Relaxed surfaces of H2NLaPd (P4/mmm)

Miller indices refer to the conventional cell with roughly a = 3.6 Å, c = 4.7 Å. A slab's termination, or an adsorbate's site, needn't be the most stable one. Unless it was free, the lattice is the bulk crystal's, which may come from another functional.

A (001) slab (8 H, 4 La, 4 N and 4 Pd atoms), relaxed in r2SCAN with the first 10 atoms held:
20
Lattice="3.6192 0 0 0 3.6192 0 0 0 31.1946" pbc="T T F"
N 0 0 12.264
La 1.81 1.81 12.264
Pd 0 0 14.486
H 1.81 0 14.486
H 0 1.81 14.486
N 0 0 16.708
La 1.81 1.81 16.708
Pd 0 0 18.93
H 1.81 0 18.93
H 0 1.81 18.93
N 0 0 7.808
La 1.81 1.81 7.98
Pd 0 0 10.034
H 1.81 0 10.048
H 0 1.81 10.048
N 0 0 21.09
La 1.81 1.81 21.226
Pd 0 0 23.35
H 1.81 0 23.4
H 0 1.81 23.4

A (113) slab (32 H, 16 La, 16 N and 16 Pd atoms), relaxed in r2SCAN:
80
Lattice="9.2327 0 0 -2.8374 9.8354 0 0 0 25.8966" pbc="T T F"
H 8.337 0.908 8.029
H 6.107 8.586 8.03
H 8.282 3.262 8.373
H -1.904 6.598 8.372
Pd 0.585 0.163 8.49
La 4.421 1.241 8.531
La 2.993 6.216 8.609
N 3.45 3.682 8.713
N 2.028 8.568 8.74
Pd 7.516 2.008 9.114
Pd 6.02 7.234 9.133
N 2.431 0.696 9.519
H 6.141 3.031 9.617
H 5.392 5.627 9.635
La 1.476 3.108 9.733
N 1.031 5.628 9.723
H 6.654 0.68 9.786
H 4.578 7.886 9.816
La 0.049 7.983 9.77
Pd 4.674 4.016 10.378
Pd 3.194 8.911 10.48
La -1.4 4.91 10.781
H 4.021 2.476 11.013
H 4.673 0.026 11.058
H 3.316 4.969 11.083
H 2.561 7.392 11.129
La 0.046 0.024 11.214
N 8.461 2.467 11.188
N 7.044 7.33 11.209
Pd 3.232 0.939 11.591
Pd 1.844 5.855 11.704
N 5.954 4.379 12.135
H 1.749 1.871 12.212
H 1.043 4.303 12.239
H -0.351 9.174 12.221
La 6.425 1.899 12.259
H 0.349 6.75 12.256
La 5.071 6.742 12.292
N 4.447 9.27 12.284
Pd 0.348 2.826 12.946
Pd -1.024 7.633 12.95
N 4.11 1.189 13.613
H -1.025 3.709 13.641
La 3.486 3.717 13.604
La 2.132 8.56 13.637
H -0.325 1.285 13.675
H -1.719 6.156 13.658
H -2.425 8.588 13.685
N 2.603 6.08 13.762
Pd 6.713 4.604 14.193
Pd 5.325 9.52 14.306
La 2.115 0.599 14.682
N 1.513 3.129 14.688
N 0.096 7.992 14.709
H 6.722 0.597 14.838
H 5.995 3.067 14.768
H 5.241 5.49 14.814
H 4.536 7.983 14.884
La 0.725 5.55 15.115
Pd 5.363 1.548 15.417
Pd 3.883 6.443 15.519
La 8.508 2.476 16.127
H 3.979 2.573 16.08
H 1.903 9.779 16.111
N 7.526 4.832 16.174
La 7.081 7.351 16.163
H 3.165 4.832 16.262
H 2.416 7.428 16.28
N 6.126 9.763 16.378
Pd 2.537 3.225 16.763
Pd 1.04 8.451 16.783
N 6.529 1.891 17.157
N 5.106 6.777 17.184
La 5.564 4.243 17.288
Pd 1.577 0.46 17.406
La 4.136 9.218 17.366
H 1.228 3.861 17.525
H 0.275 7.197 17.524
H 2.45 1.873 17.867
H 0.22 9.551 17.867

A (102) slab (24 H, 12 La, 12 N and 12 Pd atoms), relaxed in r2SCAN:
60
Lattice="7.2383 0 0 0 8.4938 0 0 0 27.0019" pbc="T T F"
H 7.232 7.926 7.923
La 1.801 3.678 8.089
H 1.806 6.473 8.737
H 5.458 6.478 8.749
Pd 0.018 6.534 8.808
N 0.257 2.313 8.948
N 3.364 2.269 8.925
Pd 3.621 6.438 8.938
La 5.451 0.984 9.539
H 3.568 4.871 9.664
H 0.044 5.036 9.678
La 1.777 0.64 9.842
Pd 3.607 3.441 10.69
H 5.423 3.39 10.719
Pd 0.007 3.457 10.718
H 1.804 3.492 10.709
N 3.804 7.859 10.677
N 7.084 7.852 10.812
La 5.433 6.285 11.518
La 1.8 6.153 11.619
H 3.641 1.943 11.652
H 7.218 1.958 11.652
N 3.437 4.604 12.527
N 0.147 4.651 12.543
H 1.803 0.437 12.563
Pd 3.638 0.416 12.571
H 5.442 0.418 12.581
Pd 7.228 0.436 12.627
H 3.629 7.353 13.447
La 1.801 3.079 13.527
La 5.42 3.138 13.475
H 0.009 7.358 13.555
Pd 0.018 5.801 14.431
H 1.822 5.799 14.421
Pd 3.608 5.781 14.375
H 5.422 5.78 14.439
N 3.766 1.566 14.459
N 7.056 1.613 14.475
H 0.022 4.274 15.35
H 3.599 4.259 15.35
La 5.419 0.064 15.383
La 1.814 8.426 15.484
N 3.465 6.858 16.19
H 5.423 2.725 16.293
H 1.804 2.827 16.283
Pd 3.626 2.76 16.284
Pd 7.226 2.776 16.312
N 0.185 6.852 16.325
La 5.397 5.578 17.16
H 3.663 1.181 17.324
H 7.187 1.346 17.338
La 1.832 5.233 17.463
N 3.876 3.904 18.054
N 6.984 3.948 18.077
Pd 0.002 8.273 18.064
Pd 3.637 8.176 18.194
H 1.838 8.232 18.253
H 5.425 8.238 18.265
La 5.42 2.539 18.913
H 3.613 6.785 19.079

A (101) slab (24 H, 12 La, 12 N and 12 Pd atoms), relaxed in r2SCAN:
60
Lattice="5.7314 0 0 0 7.2383 0 0 0 32.4779" pbc="T T F"
H 3.036 3.619 8.039
N 0.026 0 8.302
H 1.773 1.837 9.231
La 4.698 1.775 9.166
H 1.773 5.401 9.231
La 4.698 5.463 9.166
Pd 1.845 3.619 9.273
Pd 1.722 0 9.385
N 3.666 0 10.398
H 0.62 3.619 10.462
H 0.674 0 10.821
N 3.551 3.619 10.884
La 2.397 1.826 12.016
La 2.397 5.413 12.016
Pd 5.19 0 12.056
H 5.226 1.809 12.054
Pd 5.247 3.619 12.108
H 5.226 5.429 12.054
N 1.358 3.619 13.287
H 3.971 0 13.378
H 4.13 3.619 13.519
N 1.067 0 13.554
Pd 2.895 0 14.846
La 0.047 1.804 14.835
H 2.902 1.817 14.847
Pd 2.9 3.619 14.849
La 0.047 5.434 14.835
H 2.902 5.421 14.847
N 4.727 0 16.116
H 1.682 3.619 16.2
H 1.8 0 16.278
N 4.486 3.619 16.362
Pd 0.582 0 17.629
H 0.58 1.802 17.631
La 3.435 1.815 17.642
Pd 0.587 3.619 17.632
H 0.58 5.436 17.631
La 3.435 5.423 17.642
N 2.415 3.619 18.924
H 5.083 0 18.959
H 5.242 3.619 19.1
N 2.124 0 19.191
Pd 3.967 0 20.37
H 3.987 1.81 20.424
Pd 4.023 3.619 20.422
H 3.987 5.428 20.424
La 1.085 1.793 20.461
La 1.085 5.445 20.461
N 5.662 0 21.594
H 2.808 3.619 21.657
H 2.862 0 22.016
N 5.547 3.619 22.08
Pd 1.76 3.619 23.093
Pd 1.637 0 23.205
H 1.709 1.782 23.247
H 1.709 5.456 23.247
La 4.516 1.844 23.312
La 4.516 5.394 23.312
N 3.456 3.619 24.176
H 0.446 0 24.439

A (112) slab (28 H, 14 La, 14 N and 14 Pd atoms), relaxed in r2SCAN:
70
Lattice="5.1183 0 0 0 13.5569 0 0 0 27.385" pbc="T T F"
H 2.739 12.252 7.643
H 2.75 5.436 7.657
H 3.609 7.334 7.943
H 3.62 0.577 7.974
La 2.679 9.837 8.712
La 2.699 3.055 8.771
Pd 2.675 6.408 8.898
Pd 2.675 13.195 8.906
N 0.039 2.945 9.036
N 0.037 9.727 8.995
H 1.564 5.34 9.712
H 1.563 12.119 9.698
N 2.603 8.084 10.23
La 0.091 1.026 10.33
N 2.638 1.273 10.305
La 0.079 7.815 10.303
Pd 0.113 4.374 10.512
Pd 0.102 11.156 10.476
H 3.869 3.562 11.182
H 3.872 10.326 11.151
H 1.427 3.448 11.348
H 1.413 10.225 11.326
Pd 2.634 9.218 12.045
Pd 2.628 2.443 12.109
La 2.636 5.838 12.134
N 4.96 5.809 12.13
La 2.639 12.62 12.118
N 4.951 12.594 12.104
H 3.887 8.218 12.819
H 1.352 1.419 12.928
H 3.889 1.456 12.88
H 1.357 8.19 12.89
Pd 0.085 0.481 13.744
N 2.711 3.941 13.702
Pd 0.093 7.254 13.743
La 0.089 10.648 13.72
N 2.733 10.588 13.715
La 0.077 3.874 13.76
H 1.37 6.32 14.605
H 3.899 6.32 14.618
H 1.355 13.083 14.553
H 3.877 13.079 14.589
La 2.644 8.69 15.336
N 4.988 8.76 15.307
La 2.641 1.868 15.429
N 4.989 1.968 15.356
Pd 2.639 5.307 15.423
Pd 2.615 12.045 15.376
H 1.357 4.292 16.193
H 1.408 11.1 16.151
H 3.905 4.289 16.262
H 3.835 10.98 16.308
Pd 0.083 10.169 16.978
Pd 0.093 3.382 17.063
N 2.619 13.324 17.071
La 0.069 0.004 17.195
N 2.649 6.478 17.237
La 0.1 6.749 17.175
H 1.556 2.474 17.805
H 1.546 9.211 17.765
H 3.973 2.506 17.989
N 5.099 11.616 18.439
N 0.096 4.895 18.507
Pd 2.704 1.444 18.599
Pd 2.689 8.167 18.567
La 2.706 4.726 18.736
La 2.696 11.543 18.716
H 3.656 7.268 19.51
H 3.567 0.371 19.582
H 2.764 9.153 19.8

A (113) slab (16 H, 8 La, 8 N and 8 Pd atoms), relaxed in r2SCAN with the first 15 atoms held:
40
Lattice="5.1183 0 0 2.5591 8.8709 0 0 0 25.2556" pbc="T T F"
Pd 5.118 7.769 11.025
La 2.559 2.226 11.666
N 5.118 2.226 11.666
H 3.839 6.662 11.666
H 6.398 6.662 11.666
Pd 2.559 5.554 12.307
N 2.559 0.012 12.948
La 5.118 0.012 12.948
H 3.839 4.447 12.948
H 6.398 4.447 12.948
Pd 5.118 3.34 13.589
H 1.28 2.232 14.23
H 3.839 2.232 14.23
N 2.559 6.668 14.23
La 5.118 6.668 14.23
H 1.432 4.229 7.856
H 3.686 4.229 7.856
La 2.559 0.031 7.978
N 2.559 8.623 8.06
Pd 2.559 3.234 8.515
La 2.559 6.541 9.037
H 1.331 2.16 9.052
H 3.787 2.16 9.052
N 5.118 6.844 9.098
Pd 5.118 1.025 9.766
La 5.118 4.39 10.252
H 3.845 8.863 10.4
H 6.392 8.863 10.4
N 2.559 4.393 10.569
Pd 2.559 1.129 14.863
H 1.225 0.038 15.546
H 3.893 0.038 15.546
La 2.559 4.403 15.5
N 5.118 4.164 15.698
Pd 2.559 7.815 16.217
N 2.559 2.325 16.573
La 5.118 2.095 16.739
Pd 5.118 6.004 16.884
H 3.796 7.114 17.232
H 6.441 7.114 17.232

A (213) slab (40 H, 20 La, 20 N and 20 Pd atoms), relaxed in r2SCAN:
100
Lattice="9.2327 0 0 -2.1169 11.5392 0 0 0 26.5677" pbc="T T F"
H 7.8 5.913 7.648
N -1.981 11.306 8.194
H 3.534 3.502 8.268
La -0.093 9.974 8.379
La 5.926 4.35 8.517
H 1.288 4.409 8.459
Pd 7.439 7.299 8.529
H 4.757 10.147 8.465
Pd 3.546 1.955 8.955
N 7.655 3.19 9.149
H 6.905 8.807 9.133
N 2.15 8.959 9.172
La 0.415 1.666 9.26
Pd 2.606 4.607 9.428
H -0.244 7.582 9.408
La 4.062 7.646 9.376
Pd 5.991 10.393 9.54
H 5.247 1.938 9.585
N 2.719 0.181 9.751
H 1.919 6.099 9.926
H 7.392 0.427 10.036
N 6.357 6.111 10.089
H 3.955 4.916 10.436
La -0.471 4.962 10.418
La 2.805 10.753 10.457
Pd 6.694 2.053 10.617
Pd 1.062 7.836 10.581
H -1.922 10.68 10.66
N 4.797 9.166 10.918
H 0.277 9.413 11.102
H 5.983 3.669 11.183
N 1.436 3.688 11.394
H 8.184 2.313 11.625
La 7.034 7.988 11.601
Pd -0.351 10.99 11.574
Pd 5.301 5.2 11.716
H 2.414 8.057 11.715
La 3.455 2.353 11.765
H 1.117 1.049 12.144
N -0.148 6.76 12.084
H 4.634 6.764 12.251
N 5.791 1.181 12.359
H 1.142 11.264 12.607
Pd 3.904 8.398 12.745
La 5.677 11.259 12.735
Pd 0.331 2.61 12.821
La 2.147 5.494 12.793
H 6.709 5.463 12.807
N 4.134 4.084 13.25
H 3.219 9.983 13.217
N -1.296 10.058 13.318
H -0.381 4.158 13.35
Pd 2.507 11.532 13.747
La 6.393 2.883 13.833
Pd 8.167 5.744 13.822
La 0.69 8.648 13.775
H 5.361 8.679 13.76
H 1.695 2.878 13.961
N 8.396 1.421 14.209
H 7.436 7.378 14.316
H 3.837 1.554 14.423
N 2.986 7.382 14.483
La 1.499 0.25 14.803
H 6.003 0.29 14.943
H 0.423 6.085 14.853
Pd 6.769 8.942 14.852
Pd 3.188 3.151 14.994
La 5.036 6.153 14.967
N 1.402 10.454 15.174
H 6.087 10.472 15.385
H 2.561 4.729 15.466
N 7.273 4.975 15.65
H 4.759 3.462 15.908
Pd 7.493 0.55 15.951
Pd 1.776 6.306 15.987
La 0.032 3.388 16.111
H -1.117 9.226 16.132
La 3.309 9.179 16.15
H 6.795 2.175 16.532
N 5.713 8.03 16.479
H 0.918 8.042 16.641
N 2.235 2.422 16.817
H 8.94 0.664 16.983
Pd 6.079 3.749 17.028
Pd 0.231 9.535 17.14
La 8.008 6.496 17.192
H 3.081 6.56 17.16
La 4.539 0.936 17.307
N 0.688 5.183 17.396
H 5.165 5.334 17.435
N 4.416 10.952 17.419
Pd 1.408 0.647 17.613
Pd 4.631 6.843 18.039
H 7.313 3.995 18.103
H 1.55 9.733 18.109
La 6.144 9.792 18.051
La 2.93 4.168 18.188
H -0.697 10.64 18.3
N 4.819 2.836 18.374
H 4.27 8.229 18.919

A (103) slab (32 H, 16 La, 16 N and 16 Pd atoms), relaxed in r2SCAN:
80
Lattice="7.2383 0 0 0 11.7318 0 0 0 26.6079" pbc="T T F"
H 0.154 2.35 7.344
Pd 0.095 0.83 8.013
La 1.908 6.469 8.038
H 3.668 10.648 8.545
H 0.027 10.896 8.545
N 3.423 4.924 8.643
N 0.333 5.012 8.72
H 1.87 9.093 9.011
La 5.539 3.6 9.108
H 5.442 9.14 9.146
Pd 3.64 9.138 9.196
Pd 0.057 9.183 9.197
La 1.864 3.199 9.309
H 3.617 7.519 9.81
H 0.089 7.578 9.818
N 7.073 1.757 9.93
N 3.819 1.752 9.973
La 5.419 0.029 10.415
H 5.511 5.771 10.55
La 1.858 11.646 10.54
Pd 3.678 5.814 10.588
Pd 0.087 5.873 10.623
H 1.866 5.915 10.676
H 0.034 4.174 11.306
H 3.702 4.201 11.271
N 0.194 10.083 11.311
N 3.508 10.086 11.357
H 1.866 2.494 11.879
La 1.861 8.388 11.928
La 5.474 8.434 11.855
Pd 0.039 2.519 11.976
Pd 3.703 2.521 11.955
H 5.487 2.57 12.005
H 0.035 0.838 12.621
H 3.671 0.813 12.632
N 3.819 6.721 12.555
N 7.088 6.731 12.628
H 5.464 10.859 13.23
La 1.862 5.003 13.316
La 5.481 5.081 13.292
Pd 0.035 10.908 13.287
Pd 3.654 10.908 13.32
H 1.845 10.956 13.378
N 3.469 3.353 13.98
H 3.654 9.245 13.987
H 0.051 9.271 13.976
N 0.2 3.362 14.053
H 1.868 7.514 14.603
Pd 3.659 7.564 14.632
La 5.48 1.695 14.68
Pd 0.084 7.563 14.653
H 5.485 7.589 14.729
La 1.855 1.649 14.753
N 3.813 0.001 15.297
H 0.083 5.882 15.337
H 3.653 5.909 15.302
N 7.128 11.729 15.251
H 5.485 4.168 15.932
Pd 3.706 4.211 15.985
Pd 0.059 4.269 16.02
H 1.892 4.313 16.058
La 5.477 10.169 16.068
La 1.8 10.055 16.193
N 0.2 8.331 16.635
N 3.453 8.326 16.678
H 3.708 2.506 16.79
H 7.236 2.565 16.797
La 5.483 6.885 17.299
Pd 0.021 0.946 17.412
Pd 3.677 0.9 17.411
H 1.822 0.943 17.462
La 1.919 6.483 17.5
H 5.489 0.99 17.597
N 3.952 5.072 17.888
N 7.042 5.16 17.965
H 3.646 10.919 18.062
H 0.049 11.167 18.063
La 5.527 3.615 18.57
Pd 3.714 9.254 18.595
H 3.774 7.734 19.264
